Relaxed crystal structures

HoB12 (Fm-3m), relaxed in r2SCAN:
{"group": "Fm-3m", "cell": {"a": 7.475}, "sites": [["Ho", "4a", 0, 0, 0], ["B", "48i", 0.5, 0.169, 0.169]]}
